Relaxed structures from a DFT study of Sc in place of Al paired with Sc in place of Al at the 180° domain wall on (11-20) in wurtzite AlN

They can include metastable forms and reference structures, such as a clean host or a free molecule. Learned potentials proposed many of the starting structures, and made any amorphous part.

The defect with the wall at one place (Al118N120Sc2), relaxed in r2SCAN+rVV10:
240
Lattice="9.9454 0 0 0 10.7515 0 -0.0003 2.6871 23.3518" pbc="T T T"
N 2.795 2.966 0.822
Al 4.709 2.978 0.828
N 7.768 2.969 0.826
Al 9.682 2.98 0.831
N 0.31 4.74 0.826
Al 2.224 4.729 0.828
N 5.28 4.74 0.823
Al 7.194 4.73 0.83
N 2.795 8.34 0.824
N 7.768 8.344 0.827
Al 4.708 8.351 0.83
Al 9.682 8.354 0.834
N 0.314 10.114 0.838
Al 2.227 10.103 0.835
N 5.278 10.114 0.83
Al 7.192 10.104 0.839
Al 2.21 2.059 2.346
Al 7.182 2.06 2.346
Al 4.696 5.648 2.347
Al 9.669 5.649 2.348
Al 2.209 7.434 2.349
Al 7.182 7.435 2.349
N 2.807 0.275 2.356
Al 4.695 0.272 2.351
N 7.779 0.276 2.358
Al 9.669 0.273 2.354
N 0.32 2.057 2.351
N 5.292 2.056 2.35
N 2.806 5.65 2.352
N 7.779 5.652 2.351
N 0.32 7.432 2.355
N 5.292 7.431 2.353
N 2.802 2.958 3.897
Al 4.698 2.959 3.896
N 7.775 2.959 3.894
Al 9.671 2.96 3.895
N 0.315 4.75 3.898
Al 2.212 4.748 3.898
N 5.288 4.75 3.898
Al 7.185 4.749 3.897
N 2.802 8.333 3.899
Al 4.698 8.334 3.899
N 7.774 8.334 3.899
Al 9.671 8.335 3.9
N 0.316 10.125 3.903
Al 2.212 10.124 3.901
N 5.288 10.124 3.901
Al 7.185 10.124 3.901
N 0.322 2.056 5.438
Al 2.21 2.059 5.447
N 5.292 2.056 5.442
Al 7.182 2.06 5.442
Al 4.696 5.648 5.449
Al 9.669 5.65 5.448
N 2.807 5.651 5.444
N 7.779 5.652 5.442
N 0.321 7.433 5.445
N 5.293 7.432 5.446
Al 7.182 7.435 5.449
N 2.807 11.026 5.447
N 7.779 11.027 5.446
Al 2.21 7.435 5.45
Al 4.696 11.023 5.45
Al 9.669 11.024 5.451
N 2.793 2.968 6.97
Al 4.708 2.978 6.964
N 7.772 2.971 6.956
Al 9.686 2.982 6.956
N 0.311 4.743 6.971
Al 2.224 4.73 6.968
N 5.28 4.74 6.973
Al 7.195 4.73 6.963
N 2.795 8.342 6.975
N 7.769 8.344 6.97
Al 4.709 8.353 6.969
Al 9.683 8.355 6.967
N 0.31 10.116 6.972
Al 2.224 10.104 6.969
N 5.281 10.115 6.973
Al 7.194 10.104 6.967
Al 2.897 2.04 8.601
N 4.808 2.05 8.593
Al 7.872 2.039 8.579
N 9.787 2.052 8.583
Al 0.411 5.669 8.604
N 2.325 5.655 8.602
Al 5.384 5.667 8.605
N 7.297 5.66 8.592
Al 2.897 7.417 8.608
N 4.811 7.429 8.603
Al 7.869 7.42 8.602
N 9.784 7.431 8.599
Al 0.411 11.042 8.603
N 2.325 11.029 8.603
Al 5.382 11.041 8.606
N 7.297 11.031 8.597
Al 0.427 2.964 10.1
N 2.314 2.964 10.123
Al 5.397 2.959 10.112
N 7.285 2.964 10.083
Al 2.912 4.747 10.126
N 4.802 4.744 10.131
Al 7.881 4.748 10.112
N 9.772 4.745 10.125
Al 0.425 8.338 10.122
N 2.315 8.338 10.133
Al 5.396 8.338 10.126
N 7.286 8.346 10.123
Al 2.911 10.123 10.127
N 4.801 10.122 10.131
Al 7.883 10.126 10.121
N 9.772 10.121 10.126
Al 7.884 2.073 11.626
N 9.783 2.066 11.642
Al 2.905 2.057 11.669
N 4.793 2.055 11.659
Al 0.422 5.645 11.674
N 2.316 5.644 11.679
Al 5.395 5.652 11.677
N 7.292 5.665 11.651
Al 2.907 7.435 11.682
N 4.801 7.438 11.677
Al 7.884 7.438 11.663
N 9.781 7.434 11.671
Al 0.417 11.022 11.675
N 2.313 11.019 11.68
Al 5.394 11.021 11.683
N 7.296 11.024 11.685
N 7.239 3.048 13.07
Al 0.442 2.955 13.188
N 2.35 2.957 13.232
Al 5.371 2.986 13.183
Al 2.901 4.761 13.237
N 4.791 4.771 13.235
Al 7.882 4.786 13.202
N 9.787 4.754 13.235
Al 0.425 8.326 13.22
N 2.32 8.325 13.236
Al 5.393 8.324 13.23
N 7.288 8.299 13.216
Al 2.905 10.116 13.225
N 4.793 10.113 13.22
Al 7.883 10.077 13.218
N 9.782 10.104 13.215
N 9.811 1.992 14.666
Sc 7.754 2.046 14.764
Al 2.964 2.054 14.782
N 4.909 2.058 14.786
N 2.317 5.649 14.797
N 7.286 5.645 14.78
Al 0.416 5.686 14.783
Al 5.395 5.655 14.787
Al 2.908 7.443 14.796
N 4.805 7.447 14.795
Al 7.876 7.439 14.79
N 9.774 7.47 14.78
N 7.24 10.83 14.794
Al 0.442 10.983 14.767
N 2.35 11.013 14.792
Al 5.371 10.959 14.794
Sc 0.391 2.964 16.369
N 2.467 2.955 16.351
Al 5.384 2.981 16.396
Al 2.938 4.773 16.353
N 4.828 4.781 16.357
Al 7.853 4.822 16.385
N 9.731 4.913 16.357
Al 0.417 8.333 16.354
N 2.313 8.327 16.353
Al 5.395 8.324 16.36
N 7.293 8.296 16.371
Al 2.901 10.118 16.361
N 4.79 10.113 16.369
Al 7.882 10.08 16.37
N 9.786 10.131 16.354
N 7.293 3.037 16.502
N 2.319 5.647 17.91
Al 0.419 5.688 17.929
Al 5.394 5.66 17.927
Al 2.904 7.443 17.913
N 4.797 7.445 17.916
Al 7.883 7.446 17.936
N 9.78 7.471 17.93
Al 0.415 10.989 17.944
N 2.316 11.017 17.915
Al 5.393 11.006 17.916
N 7.286 11.001 17.913
Al 2.938 12.802 17.93
N 4.827 12.802 17.938
N 7.281 5.675 17.952
Al 7.853 12.802 17.992
N 9.73 12.737 18.055
Al 0.419 2.948 19.516
N 2.319 2.953 19.471
Al 5.394 2.96 19.488
N 7.281 2.963 19.524
Al 2.904 4.748 19.463
N 4.8 4.75 19.468
Al 7.877 4.749 19.477
N 9.78 4.748 19.466
Al 0.425 8.334 19.484
N 2.321 8.331 19.47
Al 5.39 8.335 19.469
N 7.285 8.338 19.48
Al 2.907 10.123 19.469
N 4.802 10.125 19.473
Al 7.88 10.122 19.477
N 9.775 10.107 19.494
Al 0.423 5.645 21.026
N 2.312 5.647 21.015
Al 5.396 5.647 21.023
N 7.285 5.651 21.026
Al 2.911 7.432 21.022
N 4.799 7.431 21.017
Al 7.881 7.434 21.027
N 9.772 7.426 21.024
Al 0.422 11.022 21.035
N 2.312 11.024 21.018
Al 5.396 11.024 21.025
N 7.286 11.027 21.024
Al 2.908 12.808 21.03
N 4.795 12.806 21.029
Al 7.885 12.81 21.055
N 9.773 12.806 21.061
Al 2.897 4.729 22.541
N 4.81 4.74 22.546
Al 7.867 4.73 22.548
N 2.324 8.339 22.546
Al 0.409 8.351 22.546
Al 5.382 8.352 22.541
Al 2.896 10.102 22.542
N 4.81 10.114 22.548
Al 7.869 10.103 22.547
Al 0.413 2.981 22.566
N 2.326 2.966 22.555
Al 5.38 2.977 22.551
N 7.293 2.97 22.568
N 9.783 4.74 22.552
N 7.296 8.342 22.55
N 9.783 10.112 22.556

The defect with the wall at one place (Al118N120Sc2), relaxed in r2SCAN+rVV10:
240
Lattice="9.9454 0 0 0 10.7515 0 -0.0003 2.6871 23.3518" pbc="T T T"
N 2.803 2.967 0.808
Al 4.716 2.979 0.813
N 7.775 2.967 0.803
Al 9.691 2.978 0.806
N 0.319 4.737 0.787
Al 2.232 4.73 0.803
N 5.287 4.74 0.8
Al 7.2 4.726 0.788
N 2.803 8.345 0.807
N 7.774 8.347 0.798
Al 4.717 8.357 0.812
Al 9.689 8.356 0.807
N 0.316 10.116 0.804
Al 2.23 10.106 0.813
N 5.288 10.119 0.809
Al 7.203 10.108 0.809
N 2.813 0.276 2.337
Al 4.702 0.276 2.333
N 7.786 0.281 2.33
Al 9.677 0.273 2.327
N 0.327 2.056 2.328
Al 2.216 2.06 2.332
N 5.3 2.06 2.339
Al 7.19 2.062 2.328
Al 9.673 5.648 2.3
N 2.818 5.652 2.325
Al 4.704 5.65 2.324
N 7.785 5.652 2.293
N 0.326 7.432 2.33
Al 2.217 7.435 2.329
N 5.301 7.435 2.336
Al 7.191 7.436 2.319
N 0.332 4.744 3.83
Al 7.194 4.759 3.838
N 2.813 2.957 3.887
Al 4.709 2.959 3.891
N 7.778 2.958 3.888
Al 9.681 2.958 3.877
Al 2.219 4.747 3.866
N 5.294 4.754 3.884
N 2.81 8.333 3.882
Al 4.705 8.336 3.885
Al 9.678 8.336 3.877
N 7.782 8.351 3.86
N 0.327 10.12 3.874
Al 2.223 10.123 3.886
N 5.292 10.127 3.885
Al 7.187 10.125 3.87
N 7.828 5.722 5.299
N 0.332 2.031 5.402
Al 2.219 2.047 5.428
Al 7.194 2.019 5.426
N 5.294 2.06 5.444
N 2.786 5.657 5.417
Al 4.675 5.657 5.424
Al 9.704 5.656 5.363
N 5.296 7.441 5.44
N 0.326 7.457 5.442
Al 2.219 7.452 5.439
Al 7.197 7.47 5.41
N 2.815 11.014 5.438
Al 4.709 11.016 5.442
N 7.778 10.988 5.425
Al 9.675 11.012 5.418
N 0.319 4.668 6.853
N 7.827 2.793 6.998
N 2.785 2.926 6.998
Al 4.675 2.934 7.002
Al 9.705 2.884 6.97
Al 2.229 4.726 6.958
Sc 7.222 4.743 6.986
N 5.146 4.752 7.003
N 2.822 8.345 6.986
Al 4.712 8.34 6.994
N 7.772 8.327 7.001
Al 9.676 8.378 6.985
Al 2.218 10.134 6.995
N 5.299 10.131 7.002
Al 7.196 10.126 7.001
N 0.319 10.163 6.984
Al 7.197 2.02 8.572
N 0.326 2.062 8.575
Al 2.218 2.052 8.568
N 5.295 2.058 8.558
N 2.703 5.649 8.569
Al 4.649 5.653 8.573
Sc 9.804 5.66 8.591
N 5.262 7.446 8.563
Al 2.241 7.5 8.561
Al 7.171 7.476 8.588
N 0.373 7.628 8.561
N 2.807 11.012 8.559
Al 4.705 11.015 8.56
N 7.784 10.988 8.575
Al 9.681 11.019 8.565
N 7.746 5.714 8.688
N 2.821 2.936 10.12
Al 4.711 2.945 10.118
N 7.771 2.953 10.12
N 5.262 4.75 10.123
N 2.819 8.345 10.135
Al 4.707 8.342 10.13
N 7.776 8.354 10.14
Al 9.675 8.381 10.137
Al 2.22 10.134 10.125
N 5.293 10.133 10.119
Al 7.188 10.132 10.135
N 0.325 10.16 10.139
Al 9.676 2.921 10.153
Al 2.241 4.721 10.172
Al 7.17 4.752 10.167
N 0.373 4.659 10.285
N 0.321 2.042 11.703
Al 2.217 2.055 11.678
N 5.296 2.063 11.676
Al 7.19 2.061 11.682
N 7.774 5.641 11.713
Al 9.674 5.634 11.729
N 2.819 5.652 11.695
Al 4.707 5.65 11.686
N 0.316 7.435 11.67
Al 2.218 7.437 11.672
N 5.3 7.439 11.675
Al 7.196 7.436 11.68
N 2.812 11.02 11.678
Al 4.705 11.024 11.673
N 7.777 11.024 11.684
Al 9.674 11.021 11.692
N 2.81 2.963 13.224
Al 4.7 2.96 13.229
N 7.786 2.961 13.23
Al 9.677 2.959 13.243
Al 2.215 4.748 13.243
N 5.298 4.743 13.232
N 2.811 8.336 13.223
Al 4.701 8.335 13.227
N 7.786 8.337 13.229
Al 9.675 8.332 13.234
N 0.326 10.113 13.231
Al 2.216 10.121 13.229
N 5.298 10.12 13.222
Al 7.187 10.121 13.233
N 0.328 4.743 13.271
Al 7.185 4.743 13.255
Al 2.228 2.04 14.75
Al 2.23 7.417 14.749
Al 4.715 11.041 14.747
N 0.315 2.047 14.763
Al 7.202 2.038 14.751
N 5.287 2.052 14.753
N 2.805 5.657 14.762
Al 4.716 5.667 14.754
N 7.771 5.655 14.772
Al 9.686 5.667 14.775
N 0.315 7.427 14.758
N 5.287 7.429 14.752
Al 7.201 7.417 14.752
N 2.801 11.03 14.752
N 7.774 11.028 14.755
Al 9.689 11.038 14.752
Al 0.417 2.977 16.392
N 2.332 2.967 16.382
Al 5.388 2.977 16.387
N 7.302 2.964 16.384
Al 2.904 4.729 16.391
N 4.819 4.739 16.385
Al 7.872 4.725 16.399
N 9.786 4.736 16.398
N 2.332 8.344 16.381
N 7.302 8.343 16.383
Al 0.418 8.354 16.388
Al 5.388 8.354 16.386
Al 2.903 10.105 16.386
N 4.817 10.117 16.38
Al 7.875 10.103 16.388
N 9.789 10.114 16.385
Al 0.43 5.647 17.913
Al 5.402 5.648 17.908
N 2.32 5.651 17.913
N 7.29 5.651 17.916
Al 2.916 7.435 17.904
N 4.805 7.432 17.908
Al 7.889 7.434 17.904
N 9.778 7.431 17.909
Al 0.43 11.023 17.906
N 2.32 11.027 17.909
Al 5.402 11.024 17.904
N 7.292 11.026 17.91
Al 2.916 12.811 17.906
N 4.806 12.808 17.91
Al 7.889 12.809 17.907
N 9.779 12.806 17.913
Al 0.427 2.958 19.458
N 2.324 2.958 19.457
Al 5.4 2.959 19.456
N 7.297 2.957 19.456
Al 2.914 4.748 19.458
N 4.81 4.749 19.458
Al 7.887 4.747 19.459
N 9.783 4.748 19.461
Al 0.428 8.335 19.453
N 2.324 8.334 19.454
Al 5.4 8.335 19.453
N 7.297 8.334 19.452
Al 2.914 10.124 19.455
N 4.81 10.125 19.456
Al 7.887 10.124 19.455
N 9.783 10.125 19.456
Al 0.43 5.648 21.008
Al 5.402 5.648 21.008
N 2.32 5.651 21.004
N 7.292 5.651 21.003
Al 2.917 7.435 21.003
N 4.805 7.432 20.998
Al 7.889 7.434 21
N 9.779 7.431 20.997
Al 0.43 11.024 21.006
N 2.32 11.027 21.002
Al 5.403 11.025 21.006
N 7.292 11.027 21
Al 2.917 12.811 21.007
N 4.806 12.808 21.003
Al 7.889 12.81 21.006
N 9.779 12.807 21.003
Al 0.418 2.977 22.525
N 2.332 2.967 22.532
Al 5.388 2.979 22.526
N 7.302 2.967 22.528
Al 2.904 4.729 22.527
N 4.818 4.741 22.532
Al 7.876 4.727 22.523
N 9.79 4.738 22.529
N 2.335 8.345 22.525
N 7.299 8.345 22.516
Al 0.421 8.354 22.515
Al 5.385 8.356 22.519
Al 2.904 10.107 22.525
N 4.818 10.119 22.531
Al 7.876 10.104 22.521
N 9.79 10.115 22.528

The defect with the wall at one place (Al118N120Sc2), relaxed in r2SCAN+rVV10:
240
Lattice="9.9454 0 0 0 10.7515 0 -0.0003 2.6871 23.3518" pbc="T T T"
N 2.796 2.967 0.811
Al 4.71 2.978 0.816
N 7.768 2.968 0.809
Al 9.682 2.979 0.816
N 0.31 4.74 0.813
Al 2.224 4.729 0.817
N 5.281 4.74 0.812
Al 7.195 4.729 0.817
N 2.795 8.342 0.813
N 7.768 8.343 0.814
Al 4.709 8.353 0.817
Al 9.682 8.354 0.819
N 0.31 10.115 0.807
Al 2.223 10.104 0.813
N 5.281 10.115 0.806
Al 7.195 10.104 0.809
N 2.806 0.275 2.334
Al 4.695 0.272 2.327
N 7.78 0.277 2.325
Al 9.669 0.274 2.327
N 0.32 2.058 2.338
Al 2.21 2.059 2.334
N 5.293 2.056 2.339
Al 7.183 2.06 2.332
N 2.806 5.65 2.341
Al 4.696 5.647 2.335
Al 9.669 5.648 2.335
N 7.779 5.651 2.338
N 0.32 7.432 2.34
Al 2.209 7.434 2.336
N 5.292 7.431 2.34
Al 7.181 7.434 2.335
N 2.804 2.958 3.885
Al 4.701 2.958 3.887
N 7.773 2.959 3.882
Al 9.67 2.961 3.883
Al 2.212 4.748 3.887
N 5.289 4.749 3.886
N 0.315 4.751 3.887
Al 7.186 4.75 3.885
N 2.801 8.332 3.888
Al 4.698 8.333 3.885
N 7.773 8.334 3.885
Al 9.67 8.335 3.885
N 0.316 10.124 3.873
Al 2.21 10.122 3.878
N 5.288 10.123 3.874
Al 7.184 10.124 3.864
N 0.322 2.056 5.426
Al 2.209 2.058 5.433
N 5.294 2.054 5.439
Al 7.187 2.059 5.436
Al 4.695 5.646 5.436
N 2.806 5.65 5.433
N 7.779 5.657 5.431
Al 9.669 5.651 5.439
N 0.314 7.437 5.434
Al 2.203 7.433 5.437
N 5.294 7.429 5.432
Al 7.184 7.439 5.439
N 2.806 11.027 5.42
Al 4.689 11.023 5.419
N 7.781 11.025 5.398
Al 9.672 11.024 5.421
N 7.791 2.986 6.939
Al 9.698 2.983 6.948
Al 7.192 4.726 6.944
N 0.333 10.124 6.935
Al 2.245 10.1 6.947
N 5.247 10.101 6.941
Al 7.165 10.113 6.902
N 2.786 2.962 6.963
Al 4.699 2.978 6.96
N 0.32 4.743 6.957
Al 2.23 4.729 6.958
N 5.275 4.737 6.96
N 2.786 8.329 6.966
Al 4.698 8.337 6.956
N 7.765 8.352 6.975
Al 9.686 8.365 6.961
N 7.242 11.136 8.438
Al 2.888 2.054 8.609
N 4.79 2.076 8.607
Al 7.875 2.09 8.577
N 9.8 2.066 8.599
N 2.329 5.64 8.602
N 7.298 5.614 8.583
Al 0.417 5.657 8.592
Al 5.385 5.651 8.602
Al 2.895 7.402 8.599
N 4.799 7.41 8.587
Al 7.877 7.365 8.585
N 9.792 7.408 8.577
Al 0.438 11.047 8.559
N 2.366 11.023 8.59
Al 5.356 11.069 8.55
N 9.81 10.056 10.005
Al 0.421 3.003 10.126
N 2.313 2.964 10.146
Al 5.399 2.968 10.13
N 7.284 2.964 10.13
Al 2.913 4.751 10.139
N 4.804 4.753 10.144
Al 7.882 4.75 10.136
N 9.772 4.779 10.129
N 7.238 8.145 10.138
Al 0.446 8.299 10.105
N 2.346 8.327 10.137
Al 5.375 8.273 10.133
Al 2.967 10.114 10.12
N 4.903 10.116 10.129
Sc 7.762 10.108 10.093
Al 2.94 2.083 11.7
N 4.83 2.091 11.702
Al 7.855 2.132 11.731
N 9.732 2.226 11.701
Al 0.419 5.647 11.701
N 2.315 5.639 11.698
Al 5.396 5.637 11.706
N 7.295 5.609 11.716
Al 2.902 7.43 11.707
N 4.792 7.426 11.711
Al 7.884 7.394 11.714
N 9.787 7.446 11.696
Sc 0.39 11.027 11.712
N 2.467 11.017 11.694
Al 5.387 11.043 11.738
N 7.297 11.099 11.839
Al 0.42 3 13.273
N 2.32 2.959 13.255
Al 5.395 2.971 13.271
N 7.282 2.987 13.297
Al 2.905 4.755 13.257
N 4.799 4.756 13.261
Al 7.884 4.758 13.28
N 9.781 4.783 13.274
Al 0.417 8.301 13.287
N 2.318 8.33 13.259
Al 5.395 8.318 13.258
N 7.287 8.313 13.256
Al 2.939 10.114 13.272
N 4.829 10.114 13.28
Al 7.854 10.114 13.332
N 9.731 10.05 13.399
Al 2.905 2.061 14.809
N 4.8 2.061 14.812
Al 7.878 2.062 14.823
N 9.781 2.06 14.81
Al 0.426 5.646 14.83
N 2.321 5.644 14.814
Al 5.391 5.647 14.815
N 7.286 5.651 14.824
Al 2.908 7.436 14.815
N 4.803 7.437 14.816
Al 7.881 7.435 14.822
N 9.776 7.419 14.837
N 2.32 11.018 14.813
Al 5.395 11.023 14.832
Al 0.42 11.012 14.861
N 7.282 11.027 14.865
Al 0.42 2.954 16.368
N 2.317 2.956 16.361
Al 5.394 2.957 16.364
N 7.291 2.959 16.372
Al 2.909 4.747 16.363
N 4.804 4.747 16.363
Al 7.878 4.749 16.369
N 9.777 4.742 16.37
Al 0.419 8.332 16.375
N 2.317 8.333 16.364
Al 5.393 8.334 16.365
N 7.291 8.335 16.369
Al 2.906 10.123 16.37
N 4.799 10.123 16.374
Al 7.883 10.125 16.393
N 9.779 10.122 16.406
Al 2.908 2.061 17.913
N 4.804 2.06 17.912
Al 0.42 5.643 17.917
N 2.318 5.645 17.911
Al 5.393 5.644 17.913
N 7.29 5.646 17.916
Al 2.907 7.436 17.913
N 4.804 7.435 17.913
Al 7.879 7.435 17.918
N 9.776 7.432 17.921
Al 0.424 11.022 17.937
N 2.319 11.023 17.919
Al 5.392 11.021 17.921
N 7.287 11.023 17.933
Al 7.879 12.812 17.919
N 9.777 12.811 17.918
Al 0.421 2.959 19.462
N 2.318 2.958 19.461
Al 5.394 2.958 19.459
N 7.29 2.959 19.465
Al 2.908 4.748 19.459
N 4.804 4.748 19.462
Al 7.88 4.748 19.462
N 9.777 4.748 19.465
Al 0.421 8.332 19.465
N 2.318 8.332 19.462
Al 5.394 8.333 19.461
N 7.29 8.333 19.465
Al 2.908 10.123 19.464
N 4.803 10.123 19.467
Al 7.88 10.123 19.472
N 9.777 10.122 19.478
Al 0.424 5.647 21.015
N 2.314 5.65 21.007
Al 5.397 5.647 21.013
N 7.286 5.65 21.009
Al 2.91 7.433 21.014
N 4.8 7.431 21.009
Al 7.883 7.433 21.015
N 9.773 7.431 21.012
Al 0.425 11.023 21.022
N 2.314 11.026 21.011
Al 5.396 11.023 21.016
N 7.285 11.026 21.016
Al 2.911 12.81 21.012
N 4.8 12.807 21.006
Al 7.883 12.81 21.014
N 9.773 12.807 21.009
Al 0.411 2.978 22.529
N 2.325 2.967 22.534
Al 5.382 2.978 22.528
N 7.296 2.968 22.533
Al 2.897 4.728 22.53
N 4.811 4.74 22.536
Al 7.869 4.728 22.53
N 9.784 4.739 22.537
N 2.325 8.341 22.537
N 7.297 8.342 22.537
Al 0.41 8.353 22.533
Al 5.383 8.353 22.531
Al 2.897 10.103 22.533
N 4.81 10.114 22.538
Al 7.87 10.103 22.535
N 9.784 10.114 22.542

The defect with the wall at one place (Al118N120Sc2), relaxed in r2SCAN+rVV10:
240
Lattice="9.9454 0 0 0 10.7515 0 -0.0003 2.6871 23.3518" pbc="T T T"
N 2.796 2.967 0.812
Al 4.71 2.979 0.816
N 7.769 2.969 0.807
Al 9.683 2.979 0.816
N 0.311 4.74 0.813
Al 2.224 4.729 0.819
N 5.282 4.74 0.811
Al 7.196 4.729 0.815
N 2.796 8.342 0.814
N 7.769 8.344 0.811
Al 4.71 8.354 0.816
Al 9.683 8.354 0.819
N 0.312 10.114 0.806
Al 2.225 10.104 0.816
N 5.281 10.116 0.806
Al 7.196 10.104 0.806
N 2.807 0.276 2.338
Al 4.695 0.274 2.327
N 7.782 0.278 2.319
Al 9.671 0.274 2.325
N 0.321 2.058 2.338
Al 2.211 2.06 2.335
N 5.294 2.057 2.338
Al 7.184 2.061 2.327
Al 4.696 5.648 2.334
Al 9.67 5.649 2.334
N 2.807 5.65 2.342
N 7.78 5.652 2.336
N 0.321 7.432 2.34
Al 2.21 7.434 2.336
N 5.294 7.432 2.338
Al 7.183 7.434 2.332
N 2.804 2.958 3.888
Al 4.701 2.959 3.887
N 7.776 2.964 3.874
Al 9.672 2.961 3.885
Al 2.213 4.749 3.891
N 5.289 4.75 3.885
N 0.317 4.75 3.885
Al 7.186 4.752 3.883
N 2.803 8.332 3.888
Al 4.699 8.334 3.884
N 7.776 8.337 3.879
Al 9.674 8.335 3.886
N 0.322 10.123 3.869
Al 2.216 10.124 3.886
N 5.287 10.124 3.874
Al 7.184 10.125 3.856
N 0.316 2.062 5.432
Al 2.212 2.06 5.435
N 5.292 2.061 5.434
Al 7.192 2.063 5.419
N 2.801 5.646 5.441
Al 4.697 5.648 5.431
Al 9.673 5.648 5.432
N 7.776 5.657 5.425
N 0.313 7.44 5.436
Al 2.209 7.437 5.435
N 5.291 7.438 5.43
Al 7.189 7.443 5.427
N 2.805 11.022 5.436
Al 4.698 11.024 5.42
N 7.781 11.024 5.379
Al 9.677 11.022 5.409
N 7.786 2.991 6.949
Al 7.18 10.131 6.915
N 2.804 2.954 6.99
Al 4.691 2.961 6.982
Al 9.675 2.963 6.984
N 0.324 4.744 6.979
Al 2.209 4.741 6.993
N 5.289 4.743 6.978
Al 7.18 4.753 6.966
N 2.806 8.336 6.983
Al 4.691 8.335 6.976
N 7.776 8.339 6.993
Al 9.675 8.339 6.995
N 0.335 10.123 6.95
Al 2.222 10.123 6.994
N 5.293 10.118 6.964
N 7.77 11.13 8.341
Al 9.66 11.053 8.445
Al 2.239 2.033 8.528
N 0.322 2.06 8.522
N 5.277 2.074 8.518
Al 7.19 2.104 8.473
N 2.793 5.637 8.524
Al 4.7 5.647 8.508
N 7.768 5.624 8.5
Al 9.682 5.665 8.5
N 0.333 7.412 8.502
Al 2.242 7.408 8.51
N 5.25 7.414 8.496
Al 7.168 7.366 8.492
N 2.841 11.018 8.532
Al 4.75 11.049 8.496
N 9.753 10.048 10.002
Al 0.412 3.021 10.148
N 7.294 2.971 10.148
N 9.788 4.779 10.146
Al 0.412 8.324 10.134
N 4.958 10.112 10.148
Sc 7.652 10.107 10.103
N 2.332 2.964 10.164
Al 5.386 2.987 10.162
Al 2.898 4.732 10.17
Al 7.872 4.738 10.162
N 4.814 4.751 10.163
N 7.247 8.138 10.168
N 2.357 8.334 10.156
Al 5.359 8.268 10.166
Al 2.972 10.089 10.159
Al 2.937 2.076 11.697
N 4.822 2.087 11.706
Al 7.858 2.134 11.73
N 9.73 2.223 11.701
Al 0.422 5.649 11.698
N 2.31 5.64 11.702
Al 5.401 5.635 11.706
N 7.294 5.611 11.723
Al 2.897 7.426 11.706
N 4.782 7.416 11.72
Al 7.891 7.391 11.718
N 9.787 7.442 11.703
Sc 0.369 11.022 11.679
N 2.455 11.013 11.693
Al 5.39 11.049 11.757
N 7.291 11.111 11.859
Al 0.421 2.997 13.274
N 2.32 2.956 13.256
Al 5.395 2.972 13.276
N 7.281 2.988 13.299
Al 2.905 4.752 13.261
N 4.798 4.756 13.263
Al 7.886 4.757 13.285
N 9.783 4.782 13.275
Al 0.417 8.303 13.291
N 2.316 8.326 13.262
Al 5.393 8.318 13.264
N 7.286 8.314 13.26
Al 2.929 10.112 13.276
N 4.821 10.112 13.285
Al 7.858 10.114 13.336
N 9.735 10.053 13.39
Al 2.904 2.059 14.811
N 4.8 2.059 14.814
Al 7.877 2.061 14.824
N 9.779 2.06 14.81
Al 0.425 5.645 14.831
N 2.321 5.643 14.816
Al 5.391 5.645 14.817
N 7.286 5.651 14.827
Al 2.907 7.434 14.817
N 4.802 7.435 14.819
Al 7.879 7.435 14.825
N 9.775 7.419 14.839
N 2.318 11.017 14.816
Al 5.393 11.021 14.836
Al 0.419 11.012 14.856
N 7.281 11.026 14.869
Al 0.419 2.953 16.368
N 2.317 2.955 16.363
Al 5.394 2.956 16.366
N 7.29 2.959 16.373
Al 2.908 4.745 16.365
N 4.804 4.745 16.365
Al 7.878 4.748 16.37
N 9.776 4.741 16.372
Al 0.419 8.332 16.376
N 2.316 8.332 16.366
Al 5.393 8.333 16.368
N 7.29 8.335 16.372
Al 2.905 10.122 16.372
N 4.798 10.121 16.377
Al 7.883 10.124 16.396
N 9.779 10.122 16.404
Al 2.907 2.061 17.914
Al 0.42 5.642 17.918
N 2.318 5.644 17.913
Al 5.393 5.644 17.914
N 7.29 5.646 17.917
Al 2.906 7.435 17.915
N 4.803 7.434 17.915
Al 7.88 7.435 17.919
N 9.776 7.432 17.922
Al 0.423 11.022 17.936
N 2.319 11.022 17.92
Al 5.392 11.02 17.923
N 7.287 11.023 17.934
N 4.803 12.811 17.914
Al 7.879 12.812 17.92
N 9.777 12.81 17.918
Al 0.421 2.958 19.463
N 2.318 2.957 19.462
Al 5.394 2.958 19.46
N 7.29 2.958 19.465
Al 2.908 4.747 19.46
N 4.804 4.748 19.463
Al 7.88 4.748 19.462
N 9.777 4.747 19.466
Al 0.421 8.332 19.466
N 2.318 8.332 19.464
Al 5.394 8.332 19.462
N 7.29 8.332 19.466
Al 2.908 10.122 19.465
N 4.803 10.122 19.469
Al 7.88 10.123 19.473
N 9.777 10.122 19.478
Al 0.425 5.647 21.015
N 2.314 5.649 21.008
Al 5.397 5.647 21.013
N 7.286 5.65 21.009
Al 2.911 7.433 21.015
N 4.8 7.431 21.009
Al 7.883 7.433 21.016
N 9.773 7.43 21.013
Al 0.425 11.023 21.022
N 2.314 11.025 21.012
Al 5.397 11.023 21.017
N 7.286 11.026 21.016
Al 2.911 12.809 21.013
N 4.8 12.807 21.006
Al 7.884 12.809 21.013
N 9.773 12.807 21.009
Al 0.413 2.978 22.529
N 2.327 2.966 22.535
Al 5.382 2.979 22.527
N 7.296 2.968 22.531
Al 2.897 4.729 22.531
N 4.811 4.74 22.536
Al 7.87 4.728 22.529
N 9.785 4.738 22.537
N 2.326 8.341 22.538
N 7.297 8.342 22.536
Al 0.412 8.352 22.534
Al 5.383 8.353 22.531
Al 2.897 10.103 22.534
N 4.81 10.114 22.538
Al 7.871 10.103 22.534
N 9.785 10.113 22.541
